Cs2HgS2 (C2/m)

This crystal was built from Cs2HgPo2 (C2/m; itself a constructed crystal) by replacing Po by S.

Method
We optimised the atoms and lattice with plane-wave PBEsol in VASP, keeping the symmetry. We then ran the hybrid HSE06 (VASP), mTASK (VASP) and the hybrid MN12-SX (VASP) on the result.

Computing times, on virtual CPUs of a shared Intel Xeon server
Method | k-points | One run
PBEsol (VASP) | 5×5×5 | 1.9 min on 1 CPU
mTASK (VASP) | 5×5×5 | 4 min on 1 CPU
HSE06 (VASP) | 3×3×3 | 4.5 min on 4 CPUs
MN12-SX (VASP) | 3×3×3 | 4.9 min on 4 CPUs
One run is the wall time to compute the 5-atom cell from scratch, at fixed geometry with those k-points, plus any analysis of its bands, orbitals and charges, which differs between methods.

The relaxed crystal lies within 0.1 Å of the higher symmetry Cmmm. In a test of crystals so near a higher symmetry, about one in twenty had stopped over 1 meV per atom short of its minimum. Spin-orbit coupling is left out of the properties listed below, though the crystal holds Hg. The formation energy's elemental references include the S8 molecule. mTASK is a more strongly nonlocal form of the meta-GGA TASK, made for the gaps of low-dimensional materials. MN12-SX is a screened hybrid meta-GGA of the Minnesota family, fitted to molecules and solids.

Structure
The crystal is monoclinic (C2/m). Its primitive cell in POSCAR format:
Cs2HgS2
1.0
8.8283 -2.7464 -1.0356
8.8283 2.7464 -1.0356
-1.7899 0 4.1411
Cs Hg S
2 1 2
Direct
0.3357 0.3357 0.1682
0.6643 0.6643 0.8318
0 0 0
0.15 0.15 0.3036
0.85 0.85 0.6964

Properties
Property | Method and value
Band gap (eV) | PBEsol gives 1.99, HSE06 gives 3.02, mTASK gives 3.90, MN12-SX gives 2.19
Formation energy (eV/atom) | PBEsol gives −0.863
Volume per atom (Å³) | PBEsol gives 38.13
Harmonic-mean electron mass (m_e) | PBEsol gives 0.442, mTASK gives 0.825
Harmonic-mean hole mass (m_e) | PBEsol gives 1.01, mTASK gives 1.29

In PBEsol the gap is indirect; the valence edge is mainly S p; the conduction edge is mainly S p and Hg d. r2SCAN in the program VASP has no result, as it relaxes the parent to another structure. The machine-learned potential PET-MAD-S 1.6+D3(BJ) has no result, as it relaxes the parent to another structure.